Relaxed structures from a DFT study of Cl on S's site in Ge4Se3S (P-1)

They can include metastable forms and reference structures, such as a clean host or a free molecule. Learned potentials proposed many of the starting structures, and made any amorphous part.

A periodic cell (ClGe32S7Se24, charge +1), relaxed in r2SCAN+rVV10:
64
Lattice="-11.7588 0.0165 -0.0215 3.5389 -2.9523 -10.8487 -3.7098 -11.5476 0.0072" pbc="T T T"
Ge -11.767 -13.417 -9.561
Ge -5.89 -13.434 -9.558
Ge -1.025 -7.635 -9.567
Ge -9.3 -10.569 -9.46
Ge -3.434 -10.635 -9.484
Ge -6.961 -7.652 -9.495
Ge 1.338 -4.781 -9.457
Ge -4.54 -4.776 -9.424
Se -8.388 -13.809 -9.249
Se -2.51 -13.804 -9.233
Se -5.96 -10.902 -9.243
Se -0.068 -10.901 -9.232
Se -3.533 -8.067 -9.237
Se -9.437 -8.032 -9.244
Se -7.056 -5.129 -9.247
Se -1.183 -5.118 -9.221
S -8.865 -10.932 -7.079
S -2.992 -10.905 -7.109
Se -0.654 -7.983 -7.057
S -9.965 -5.127 -7.106
Se -7.628 -2.202 -7.059
Se -1.746 -2.204 -7.052
Se -6.546 -7.98 -7.003
S -4.105 -5.113 -7.048
Ge -0.607 -10.523 -6.759
Ge -7.586 -4.739 -6.776
Ge -8.821 -13.341 -6.733
Ge -2.934 -13.319 -6.734
Ge -6.48 -10.555 -6.745
Ge -9.904 -7.529 -6.737
Ge -1.701 -4.737 -6.732
Ge -4.073 -7.489 -6.6
Ge -12.749 -12.514 -4.174
Ge -10.227 -9.723 -4.161
Ge -7.891 -6.941 -4.194
Ge -5.438 -3.996 -4.162
Ge -3.131 -1.172 -4.183
Ge -4.359 -9.731 -4.134
Ge -2.046 -6.944 -4.116
Ge 0.221 -3.956 -4.132
Se -10.235 -12.268 -3.851
Se -4.332 -12.273 -3.862
Se -11.299 -6.453 -3.862
Se -5.363 -6.537 -3.887
Cl -9.062 -3.464 -3.851
S -1.973 -9.359 -3.786
S -7.843 -9.342 -3.815
S -3.043 -3.597 -3.812
Se -10.772 -9.333 -1.674
Se -11.83 -3.557 -1.663
Se -9.445 -0.683 -1.676
Se -3.57 -0.697 -1.681
Se -4.885 -9.377 -1.648
Se -8.318 -6.522 -1.642
Se -2.457 -6.465 -1.626
Se -5.886 -3.616 -1.629
Ge -13.283 -9.695 -1.42
Ge -7.413 -9.708 -1.427
Ge -4.951 -6.854 -1.354
Ge -2.604 -3.922 -1.407
Ge -0.194 -1.041 -1.359
Ge -10.83 -6.813 -1.345
Ge -6.06 -1.087 -1.343
Ge -8.182 -4.199 -0.674

A periodic cell (ClGe72S17Se54, charge +1), relaxed in r2SCAN+rVV10:
144
Lattice="7.2487 8.5952 -10.8559 7.1351 8.7137 10.8612 10.3895 -8.62 10.8881" pbc="T T T"
S 5.493 6.402 -7.053
Se 7.823 9.325 -6.994
Ge 7.88 6.772 -6.74
Ge 10.354 9.73 -6.72
Ge 7.59 4.627 -4.108
Ge 10.022 7.569 -4.093
Ge 12.347 10.397 -4.11
Se 10.112 5.021 -3.835
S 12.406 7.972 -3.779
Se 4.689 2.184 -1.632
Se 10.586 2.152 -1.613
Se 7.151 4.983 -1.57
Se 13.014 5.062 -1.605
Se 9.587 7.928 -1.563
Se 11.899 10.851 -1.621
Ge 2.167 1.847 -1.421
Ge 8.062 1.826 -1.403
Ge 13.93 1.83 -1.401
Ge 12.864 7.606 -1.403
Ge 11.764 13.393 -1.416
Ge 4.622 4.715 -1.324
Ge 10.508 4.683 -1.334
Ge 9.395 10.466 -1.322
Ge 7.274 7.349 -0.649
Ge 10.949 6.854 1.339
Ge 6.044 1.046 1.362
Ge 11.934 1.047 1.368
Ge 17.815 1.043 1.39
Ge 8.495 3.826 1.417
Ge 14.378 3.92 1.448
Ge 16.733 6.834 1.38
Ge 15.648 12.602 1.381
Ge 13.301 9.707 1.454
Se 3.535 0.693 1.645
Se 8.402 6.424 1.617
Se 13.135 12.245 1.65
Se 15.553 15.137 1.648
Se 9.421 0.679 1.652
Se 15.298 0.685 1.653
Se 5.968 3.586 1.651
Se 11.85 3.586 1.655
Se 17.737 3.579 1.678
Se 14.225 6.465 1.659
Se 10.772 9.373 1.659
Se 16.638 9.365 1.673
S 4.121 -2.205 3.835
S 10.013 -2.225 3.828
S 3.062 3.561 3.813
S 8.928 3.572 3.792
S 14.807 3.553 3.819
Se 11.243 6.488 3.849
S 7.836 9.347 3.82
S 13.719 9.335 3.828
Se 6.456 0.723 3.869
Se 12.335 0.709 3.87
Se 5.374 6.496 3.871
Se 17.142 6.481 3.884
Se 10.172 12.262 3.86
Se 16.043 12.268 3.891
Ge 12.393 -1.841 4.146
Ge 8.982 1.141 4.144
Ge 14.865 1.125 4.136
Ge 5.448 3.924 4.145
Ge 11.317 3.937 4.139
Ge 12.696 12.692 4.138
Ge 6.51 -1.827 4.161
Ge 17.187 3.934 4.154
Ge 13.775 6.912 4.153
Ge 19.667 6.899 4.163
Ge 7.863 6.956 4.179
Ge 10.243 9.713 4.151
Ge 16.105 9.712 4.167
Ge 18.572 12.678 4.164
Ge 8.681 -1.022 6.749
Ge 14.369 -1.045 6.748
Ge 16.858 1.944 6.741
Ge 12.37 10.541 6.744
Ge 6.197 -3.979 6.754
Ge 12.054 -4.005 6.774
Ge 10.976 1.789 6.76
Ge 7.576 4.768 6.759
Ge 13.45 4.764 6.757
Ge 19.35 4.765 6.772
Ge 15.791 7.547 6.757
Ge 9.9 7.567 6.763
Ge 21.65 7.56 6.778
Ge 18.254 10.521 6.755
Se 8.728 -3.57 7.033
Se 7.625 2.217 7.019
Se 13.501 2.212 7.027
Se 12.422 7.989 7.019
Se 18.312 7.966 7.036
Se 14.59 -3.553 7.051
S 11.074 -0.637 7.091
Cl 16.835 -0.577 7.074
Se 19.372 2.198 7.052
S 9.965 5.142 7.08
S 15.845 5.113 7.09
S 21.73 5.136 7.099
S 14.759 10.916 7.082
S 20.638 10.905 7.087
Se 8.146 -0.661 9.233
Se 14.032 -0.671 9.238
Se 16.429 2.208 9.236
Se 7.043 5.115 9.239
Se 12.921 5.107 9.245
Se 9.467 8.016 9.246
Se 15.347 7.992 9.242
Se 9.208 -6.441 9.257
Se 11.641 -3.549 9.267
Se 10.549 2.237 9.252
Se 18.808 5.094 9.259
Se 21.225 8.001 9.268
Ge 9.124 -3.904 9.541
Ge 11.502 -1.006 9.475
Ge 8.04 1.872 9.524
Ge 13.913 1.867 9.522
Ge 10.396 4.78 9.452
Ge 16.283 4.755 9.469
Ge 12.836 7.641 9.525
Ge 18.713 7.631 9.543
Ge 6.955 7.651 9.514
Ge 14.261 4.004 12.239
Ge 20.164 3.983 12.243
Ge 13.014 -4.704 12.329
Ge 15.348 -1.77 12.279
Ge 11.911 1.098 12.323
Ge 10.833 6.862 12.32
Ge 16.7 6.851 12.318
Ge 22.589 6.852 12.323
Ge 17.78 1.094 12.352
Se 12.858 -2.15 12.513
Se 15.264 0.758 12.539
Se 11.756 3.637 12.521
Se 17.645 3.618 12.512
Se 14.176 6.535 12.529
Se 20.063 6.516 12.529
S 12.35 0.724 14.694
Se 14.682 3.658 14.742
Ge 14.73 1.111 15.036
Ge 17.207 4.066 15.016
Ge 16.869 1.93 17.631
Se 16.932 -0.626 17.897
S 19.259 2.293 17.956

A periodic cell (ClGe32S7Se24, charge +1), relaxed in HSE06:
64
Lattice="-11.7588 0.0165 -0.0215 3.5389 -2.9523 -10.8487 -3.7098 -11.5476 0.0072" pbc="T T T"
Ge -11.767 -13.411 -9.557
Ge -5.889 -13.428 -9.552
Ge -1.021 -7.624 -9.566
Ge -9.307 -10.568 -9.461
Ge -3.445 -10.633 -9.491
Ge -6.967 -7.638 -9.487
Ge 1.338 -4.776 -9.456
Ge -4.545 -4.767 -9.421
Se -8.387 -13.802 -9.245
Se -2.507 -13.797 -9.235
Se -5.966 -10.899 -9.239
Se -0.072 -10.897 -9.234
Se -3.532 -8.06 -9.245
Se -9.44 -8.03 -9.244
Se -7.058 -5.115 -9.249
Se -1.181 -5.11 -9.226
S -8.865 -10.926 -7.091
S -2.997 -10.899 -7.123
Se -0.673 -7.981 -7.06
S -9.968 -5.127 -7.114
S -4.109 -5.112 -7.057
Se -7.641 -2.195 -7.061
Se -1.76 -2.201 -7.051
Se -6.565 -7.975 -6.999
Ge -0.618 -10.518 -6.771
Ge -7.595 -4.732 -6.783
Ge -8.833 -13.329 -6.739
Ge -2.949 -13.308 -6.748
Ge -6.487 -10.546 -6.749
Ge -9.92 -7.524 -6.748
Ge -1.711 -4.734 -6.747
Ge -4.089 -7.483 -6.63
Ge -12.726 -12.518 -4.171
Ge -7.883 -6.947 -4.172
Ge -3.119 -1.176 -4.169
Ge -10.222 -9.719 -4.148
Ge -4.354 -9.739 -4.121
Ge -2.037 -6.959 -4.116
Ge -5.416 -3.994 -4.137
Ge 0.228 -3.974 -4.131
Se -4.316 -12.278 -3.857
Se -11.286 -6.468 -3.858
Se -5.359 -6.534 -3.879
Se -10.213 -12.264 -3.846
S -1.972 -9.365 -3.776
S -7.845 -9.342 -3.802
S -3.032 -3.589 -3.805
Cl -9.071 -3.46 -3.849
Se -10.768 -9.348 -1.667
Se -11.839 -3.568 -1.672
Se -9.447 -0.682 -1.683
Se -3.569 -0.695 -1.679
Se -4.882 -9.384 -1.646
Se -8.316 -6.542 -1.628
Se -2.46 -6.476 -1.635
Se -5.863 -3.62 -1.611
Ge -13.279 -9.701 -1.42
Ge -7.407 -9.71 -1.424
Ge -4.95 -6.863 -1.357
Ge -2.603 -3.937 -1.412
Ge -0.19 -1.053 -1.364
Ge -10.829 -6.826 -1.344
Ge -6.055 -1.09 -1.347
Ge -8.166 -4.207 -0.682

A periodic cell (ClGe32S7Se24, net moment 1 μB), relaxed in HSE06:
64
Lattice="-11.7588 0.0165 -0.0215 3.5389 -2.9523 -10.8487 -3.7098 -11.5476 0.0072" pbc="T T T"
Ge -11.769 -13.41 -9.565
Ge -5.894 -13.422 -9.562
Ge -1.03 -7.623 -9.576
Ge -9.31 -10.567 -9.467
Ge -3.44 -10.63 -9.501
Ge -6.968 -7.637 -9.498
Ge 1.326 -4.78 -9.465
Ge -4.54 -4.776 -9.42
Se -8.394 -13.806 -9.256
Se -5.967 -10.889 -9.25
Se -7.06 -5.108 -9.254
Se -2.511 -13.799 -9.239
Se -0.08 -10.895 -9.233
Se -3.542 -8.06 -9.25
Se -9.442 -8.029 -9.248
Se -1.194 -5.106 -9.223
S -8.866 -10.918 -7.089
S -2.994 -10.904 -7.121
Se -0.67 -7.98 -7.061
S -9.964 -5.129 -7.115
Se -7.643 -2.197 -7.057
Se -6.57 -7.978 -6.999
S -4.117 -5.102 -7.039
Se -1.766 -2.201 -7.049
Ge -0.618 -10.522 -6.757
Ge -7.589 -4.74 -6.78
Ge -8.836 -13.328 -6.739
Ge -2.952 -13.311 -6.741
Ge -6.485 -10.548 -6.745
Ge -9.917 -7.528 -6.739
Ge -1.719 -4.737 -6.731
Ge -4.092 -7.484 -6.604
Ge -12.738 -12.519 -4.18
Ge -10.216 -9.718 -4.158
Ge -7.874 -6.951 -4.19
Ge -5.405 -3.992 -4.159
Ge -3.111 -1.188 -4.177
Ge -4.356 -9.726 -4.132
Ge -2.037 -6.962 -4.112
Ge 0.196 -3.96 -4.129
Se -10.221 -12.264 -3.851
Se -4.311 -12.271 -3.863
Se -11.29 -6.455 -3.854
Se -5.343 -6.533 -3.891
S -1.97 -9.376 -3.784
S -7.836 -9.349 -3.808
S -3.021 -3.608 -3.802
Cl -9.09 -3.477 -3.85
Se -10.761 -9.352 -1.669
Se -11.836 -3.576 -1.655
Se -9.444 -0.678 -1.679
Se -3.563 -0.698 -1.679
Se -4.878 -9.386 -1.641
Se -8.297 -6.543 -1.638
Se -2.46 -6.466 -1.623
Se -5.858 -3.621 -1.615
Ge -13.276 -9.696 -1.414
Ge -7.406 -9.705 -1.413
Ge -2.603 -3.922 -1.387
Ge -0.189 -1.055 -1.358
Ge -4.951 -6.861 -1.345
Ge -10.807 -6.829 -1.334
Ge -6.047 -1.093 -1.339
Ge -8.162 -4.199 -0.688

A periodic cell (ClGe32S7Se24, charge +1), relaxed in DD-RSH-CAM:
64
Lattice="-11.7588 0.0165 -0.0215 3.5389 -2.9523 -10.8487 -3.7098 -11.5476 0.0072" pbc="T T T"
Ge -11.768 -13.412 -9.567
Ge -5.89 -13.428 -9.564
Ge -1.022 -7.625 -9.576
Ge -9.304 -10.571 -9.465
Ge -3.442 -10.636 -9.495
Ge -6.968 -7.639 -9.495
Ge 1.34 -4.779 -9.46
Ge -4.543 -4.77 -9.424
Se -7.06 -5.114 -9.252
Se -8.39 -13.802 -9.244
Se -2.511 -13.798 -9.233
Se -5.968 -10.897 -9.24
Se -0.074 -10.895 -9.235
Se -3.534 -8.061 -9.236
Se -9.443 -8.031 -9.242
Se -1.183 -5.108 -9.226
S -8.867 -10.924 -7.086
S -2.998 -10.899 -7.119
Se -0.675 -7.979 -7.059
S -9.968 -5.126 -7.109
S -4.11 -5.111 -7.052
Se -7.644 -2.193 -7.061
Se -1.764 -2.197 -7.051
Se -6.568 -7.972 -6.998
Ge -0.619 -10.518 -6.762
Ge -7.594 -4.733 -6.775
Ge -8.833 -13.327 -6.727
Ge -2.949 -13.307 -6.736
Ge -6.487 -10.546 -6.739
Ge -9.919 -7.522 -6.736
Ge -1.712 -4.733 -6.738
Ge -4.088 -7.482 -6.61
Ge -12.727 -12.522 -4.184
Ge -10.222 -9.721 -4.159
Ge -7.884 -6.949 -4.188
Ge -3.118 -1.178 -4.181
Ge -4.353 -9.739 -4.13
Ge -2.035 -6.961 -4.125
Ge -5.416 -3.994 -4.149
Ge 0.23 -3.971 -4.142
Se -4.313 -12.28 -3.858
Se -11.282 -6.469 -3.861
Se -5.357 -6.537 -3.879
Cl -9.072 -3.461 -3.853
Se -10.211 -12.268 -3.847
S -1.97 -9.367 -3.78
S -7.844 -9.344 -3.807
S -3.029 -3.59 -3.81
Se -10.767 -9.349 -1.667
Se -11.836 -3.569 -1.672
Se -9.444 -0.683 -1.685
Se -3.566 -0.694 -1.68
Se -4.88 -9.386 -1.645
Se -8.313 -6.538 -1.634
Se -2.456 -6.475 -1.635
Se -5.864 -3.622 -1.614
Ge -13.281 -9.7 -1.416
Ge -7.41 -9.706 -1.42
Ge -2.605 -3.933 -1.408
Ge -0.189 -1.052 -1.353
Ge -4.948 -6.862 -1.346
Ge -10.828 -6.824 -1.336
Ge -6.054 -1.09 -1.338
Ge -8.17 -4.204 -0.672

A periodic cell (ClGe32S7Se24, net moment 1 μB), relaxed in DD-RSH-CAM:
64
Lattice="-11.7588 0.0165 -0.0215 3.5389 -2.9523 -10.8487 -3.7098 -11.5476 0.0072" pbc="T T T"
Ge -11.769 -13.412 -9.575
Ge -5.894 -13.424 -9.573
Ge -1.029 -7.625 -9.586
Ge -9.305 -10.57 -9.472
Ge -3.437 -10.632 -9.505
Ge -6.968 -7.639 -9.508
Ge 1.329 -4.783 -9.468
Ge -4.537 -4.776 -9.424
Se -8.396 -13.803 -9.256
Se -5.968 -10.889 -9.251
Se -7.061 -5.108 -9.256
Se -2.514 -13.798 -9.238
Se -0.08 -10.895 -9.234
Se -3.543 -8.059 -9.242
Se -9.444 -8.029 -9.248
Se -1.195 -5.106 -9.224
S -8.868 -10.917 -7.084
S -2.996 -10.903 -7.116
Se -0.672 -7.976 -7.059
S -9.966 -5.128 -7.11
Se -7.647 -2.194 -7.056
Se -6.574 -7.974 -6.999
S -4.118 -5.102 -7.035
Se -1.77 -2.196 -7.049
Ge -7.59 -4.74 -6.773
Ge -8.835 -13.327 -6.728
Ge -2.952 -13.31 -6.73
Ge -6.487 -10.547 -6.737
Ge -0.619 -10.521 -6.749
Ge -9.916 -7.527 -6.728
Ge -1.72 -4.735 -6.723
Ge -4.091 -7.483 -6.587
Ge -12.74 -12.523 -4.191
Ge -10.215 -9.721 -4.167
Ge -7.876 -6.953 -4.204
Ge -5.403 -3.993 -4.17
Ge -3.111 -1.188 -4.188
Ge -4.354 -9.728 -4.138
Ge -2.036 -6.963 -4.12
Ge 0.197 -3.959 -4.139
Se -10.218 -12.27 -3.853
Se -4.307 -12.274 -3.864
Se -11.285 -6.457 -3.856
Se -5.341 -6.536 -3.89
Cl -9.09 -3.479 -3.852
S -7.835 -9.351 -3.813
S -1.968 -9.377 -3.788
S -3.017 -3.609 -3.808
Se -10.761 -9.352 -1.669
Se -11.835 -3.574 -1.655
Se -9.442 -0.68 -1.681
Se -3.56 -0.698 -1.68
Se -4.878 -9.387 -1.639
Se -8.294 -6.541 -1.643
Se -2.457 -6.467 -1.623
Se -5.857 -3.624 -1.618
Ge -13.279 -9.696 -1.41
Ge -7.409 -9.701 -1.409
Ge -2.606 -3.919 -1.383
Ge -4.951 -6.86 -1.334
Ge -10.807 -6.826 -1.325
Ge -6.048 -1.093 -1.331
Ge -0.19 -1.051 -1.347
Ge -8.165 -4.197 -0.679
